Relaxed crystal structures

CuZn2AlS4 (Pc), relaxed in r2SCAN:
{"group": "Pn", "cell": {"a": 7.514, "b": 6.518, "c": 6.201, "beta": 90.01}, "sites": [["Zn", "2a", 0.125, 0.8301, 0], ["Zn", "2a", 0.3762, 0.339, -0.0008], ["Cu", "2a", 0.6264, 0.8321, 0.0051], ["Al", "2a", 0.8755, 0.3318, -0.0018], ["S", "2a", 0.1304, 0.8342, 0.3773], ["S", "2a", 0.3726, 0.3413, 0.3766], ["S", "2a", 0.621, 0.8323, 0.3741], ["S", "2a", 0.8788, 0.3275, 0.3636]]}

MgZnTe2 (Pna21), relaxed in r2SCAN:
{"group": "Pna2_1", "cell": {"a": 7.683, "b": 8.909, "c": 7.286}, "sites": [["Zn", "4a", 0.0796, 0.1257, 0], ["Mg", "4a", 0.0864, 0.6235, -0.0012], ["Te", "4a", 0.0735, 0.117, 0.3648], ["Te", "4a", 0.0924, 0.6336, 0.3831]]}

CaZnS2 (P63mc), relaxed in r2SCAN:
{"group": "P6_3mc", "cell": {"a": 3.956, "c": 12.995}, "sites": [["Ca", "2b", "1/3", "2/3", 0.355], ["Zn", "2a", 0, 0, 0.0786], ["S", "2a", 0, 0, 0.2492], ["S", "2b", "1/3", "2/3", 0.0046]]}

Zn2BeSe3 (Cmc21), relaxed in r2SCAN:
{"group": "Cmc2_1", "cell": {"a": 11.629, "b": 6.72, "c": 6.366}, "sites": [["Zn", "8b", 0.163, 0.3302, 0], ["Be", "4a", 0, 0.1596, 0.497], ["Se", "8b", 0.1562, 0.3222, 0.3843], ["Se", "4a", 0, 0.1451, 0.8532]]}

Zn2Be2TeSe3 (Pc), relaxed in r2SCAN:
{"group": "Pn", "cell": {"a": 7.808, "b": 6.763, "c": 6.405, "beta": 89.71}, "sites": [["Zn", "2a", 0.125, 0.8426, -0.02], ["Zn", "2a", 0.3671, 0.3447, 0.0042], ["Be", "2a", 0.6266, 0.8056, 0.0038], ["Be", "2a", 0.8886, 0.3377, 0.0036], ["Te", "2a", 0.1396, 0.85, 0.3869], ["Se", "2a", 0.3646, 0.3498, 0.3886], ["Se", "2a", 0.6132, 0.8117, 0.3562], ["Se", "2a", 0.8904, 0.3222, 0.3566]]}

MgZn2BeTe4 (Pc), relaxed in r2SCAN:
{"group": "Pn", "cell": {"a": 8.566, "b": 7.455, "c": 7.07, "beta": 90.08}, "sites": [["Zn", "2a", 0.125, 0.826, 0], ["Zn", "2a", 0.3751, 0.3414, -0.0014], ["Mg", "2a", 0.6271, 0.8335, 0.0001], ["Be", "2a", 0.8766, 0.3334, -0.0021], ["Te", "2a", 0.1378, 0.8129, 0.375], ["Te", "2a", 0.3836, 0.3587, 0.3742], ["Te", "2a", 0.6141, 0.8313, 0.3941], ["Te", "2a", 0.8682, 0.3343, 0.3471]]}
